Relaxed structures from a DFT study of SiHCH3 adsorbed on Ru(0001)

They can include metastable forms and reference structures, such as a clean host or a free molecule. Learned potentials proposed many of the starting structures, and made any amorphous part.

A slab (CH4Ru64Si), relaxed in rev-vdW-DF2 with the first 32 atoms held:
70
Lattice="10.8425 0 0 -5.4212 9.3898 0 0 0 22.5" pbc="T T F"
Ru 0 1.565 6
Ru 2.711 1.565 6
Ru 5.421 1.565 6
Ru 8.132 1.565 6
Ru -1.355 3.912 6
Ru 1.355 3.912 6
Ru 4.066 3.912 6
Ru 6.777 3.912 6
Ru -2.711 6.26 6
Ru 0 6.26 6
Ru 2.711 6.26 6
Ru 5.421 6.26 6
Ru -4.066 8.607 6
Ru -1.355 8.607 6
Ru 1.355 8.607 6
Ru 4.066 8.607 6
Ru 1.355 0.783 8.138
Ru 4.066 0.783 8.138
Ru 6.777 0.783 8.138
Ru 9.487 0.783 8.138
Ru 0 3.13 8.138
Ru 2.711 3.13 8.138
Ru 5.421 3.13 8.138
Ru 8.132 3.13 8.138
Ru -1.355 5.477 8.138
Ru 1.355 5.477 8.138
Ru 4.066 5.477 8.138
Ru 6.777 5.477 8.138
Ru -2.711 7.825 8.138
Ru 0 7.825 8.138
Ru 2.711 7.825 8.138
Ru 5.421 7.825 8.138
Ru 6.778 3.898 10.236
Ru -1.342 8.613 10.236
Ru 0.007 1.558 10.271
Ru 2.715 1.558 10.276
Ru 5.428 1.561 10.271
Ru 8.143 1.56 10.279
Ru -1.352 3.909 10.27
Ru 1.357 3.911 10.267
Ru 4.074 3.912 10.276
Ru 5.426 6.248 10.26
Ru -2.706 6.257 10.263
Ru 0.005 6.259 10.27
Ru 2.72 6.257 10.271
Ru -4.053 8.609 10.26
Ru 1.365 8.6 10.279
Ru 4.059 8.611 10.252
Ru 1.368 0.814 12.341
Ru 4.066 0.785 12.331
Ru 6.781 0.78 12.332
Ru 9.478 0.803 12.33
Ru -0.003 3.127 12.333
Ru 2.707 3.132 12.328
Ru 5.419 3.128 12.331
Ru 8.136 3.138 12.326
Ru -1.344 5.471 12.338
Ru 1.356 5.481 12.333
Ru 4.046 5.451 12.341
Ru -0.005 7.817 12.326
Ru 2.688 7.823 12.33
Ru 6.78 5.443 12.369
Ru -2.679 7.838 12.369
Ru 5.385 7.846 12.4
H 5.212 7.947 14.08
Si -4.034 7.024 14.151
C -3.982 6.992 16.023
H -3.079 6.459 16.352
H 5.975 6.475 16.419
H -3.957 8.018 16.419

A slab (CH4Ru64Si), relaxed in rev-vdW-DF2 with the first 32 atoms held:
70
Lattice="10.8425 0 0 -5.4212 9.3898 0 0 0 22.5" pbc="T T F"
Ru 0 1.565 6
Ru 2.711 1.565 6
Ru 5.421 1.565 6
Ru 8.132 1.565 6
Ru -1.355 3.912 6
Ru 1.355 3.912 6
Ru 4.066 3.912 6
Ru 6.777 3.912 6
Ru -2.711 6.26 6
Ru 0 6.26 6
Ru 2.711 6.26 6
Ru 5.421 6.26 6
Ru -4.066 8.607 6
Ru -1.355 8.607 6
Ru 1.355 8.607 6
Ru 4.066 8.607 6
Ru 1.355 0.783 8.138
Ru 4.066 0.783 8.138
Ru 6.777 0.783 8.138
Ru 9.487 0.783 8.138
Ru 0 3.13 8.138
Ru 2.711 3.13 8.138
Ru 5.421 3.13 8.138
Ru 8.132 3.13 8.138
Ru -1.355 5.477 8.138
Ru 1.355 5.477 8.138
Ru 4.066 5.477 8.138
Ru 6.777 5.477 8.138
Ru -2.711 7.825 8.138
Ru 0 7.825 8.138
Ru 2.711 7.825 8.138
Ru 5.421 7.825 8.138
Ru 0 1.565 10.267
Ru 2.723 1.564 10.267
Ru 5.432 1.563 10.276
Ru 8.132 1.565 10.277
Ru -1.344 3.905 10.278
Ru 1.361 3.906 10.266
Ru 4.069 3.908 10.277
Ru 6.784 3.9 10.275
Ru -2.712 6.253 10.261
Ru 0.005 6.26 10.267
Ru 2.718 6.26 10.267
Ru 5.432 6.254 10.26
Ru -4.059 8.589 10.257
Ru -1.353 8.611 10.257
Ru 1.363 8.605 10.27
Ru 4.078 8.607 10.255
Ru 4.099 0.79 12.332
Ru 6.779 0.771 12.332
Ru 9.464 0.787 12.331
Ru -0.012 3.147 12.334
Ru 5.418 3.129 12.334
Ru 8.144 3.132 12.334
Ru 2.73 3.151 12.333
Ru -1.357 5.488 12.331
Ru 1.357 5.478 12.328
Ru 4.07 5.486 12.331
Ru 6.78 5.462 12.334
Ru -0.007 7.825 12.332
Ru 2.725 7.828 12.333
Ru 1.358 0.862 12.409
Ru -2.63 7.787 12.378
Ru 5.346 7.785 12.383
H 1.353 1.122 14.062
Si -4.06 8.588 14.103
C -4.064 8.528 15.975
H -4.06 7.48 16.305
H -4.964 9.024 16.367
H -3.172 9.033 16.373

A slab (CH4Ru64Si), relaxed in rev-vdW-DF2 with the first 32 atoms held:
70
Lattice="10.8425 0 0 -5.4212 9.3898 0 0 0 22.5" pbc="T T F"
Ru 0 1.565 6
Ru 2.711 1.565 6
Ru 5.421 1.565 6
Ru 8.132 1.565 6
Ru -1.355 3.912 6
Ru 1.355 3.912 6
Ru 4.066 3.912 6
Ru 6.777 3.912 6
Ru -2.711 6.26 6
Ru 0 6.26 6
Ru 2.711 6.26 6
Ru 5.421 6.26 6
Ru -4.066 8.607 6
Ru -1.355 8.607 6
Ru 1.355 8.607 6
Ru 4.066 8.607 6
Ru 1.355 0.783 8.138
Ru 4.066 0.783 8.138
Ru 6.777 0.783 8.138
Ru 9.487 0.783 8.138
Ru 0 3.13 8.138
Ru 2.711 3.13 8.138
Ru 5.421 3.13 8.138
Ru 8.132 3.13 8.138
Ru -1.355 5.477 8.138
Ru 1.355 5.477 8.138
Ru 4.066 5.477 8.138
Ru 6.777 5.477 8.138
Ru -2.711 7.825 8.138
Ru 0 7.825 8.138
Ru 2.711 7.825 8.138
Ru 5.421 7.825 8.138
Ru 0.001 1.565 10.267
Ru 2.723 1.564 10.267
Ru 5.432 1.563 10.276
Ru 8.132 1.565 10.277
Ru -1.344 3.905 10.278
Ru 1.361 3.906 10.266
Ru 4.069 3.908 10.277
Ru 6.784 3.9 10.275
Ru -2.712 6.253 10.261
Ru 0.005 6.26 10.267
Ru 2.717 6.26 10.267
Ru 5.432 6.254 10.26
Ru -4.059 8.589 10.257
Ru -1.353 8.611 10.257
Ru 1.364 8.605 10.271
Ru 4.078 8.607 10.255
Ru 4.099 0.79 12.332
Ru 6.779 0.771 12.332
Ru 9.464 0.787 12.331
Ru -0.011 3.147 12.334
Ru 5.418 3.129 12.334
Ru 8.144 3.132 12.334
Ru 2.73 3.15 12.333
Ru -1.357 5.488 12.331
Ru 1.357 5.478 12.328
Ru 4.07 5.486 12.331
Ru 6.78 5.462 12.334
Ru -0.007 7.825 12.332
Ru 2.725 7.828 12.333
Ru 1.358 0.863 12.409
Ru -2.63 7.786 12.378
Ru 5.347 7.784 12.383
H 1.35 1.121 14.062
Si -4.06 8.587 14.103
C -4.062 8.532 15.975
H -4.03 7.486 16.311
H -4.975 9.006 16.366
H -3.184 9.062 16.371
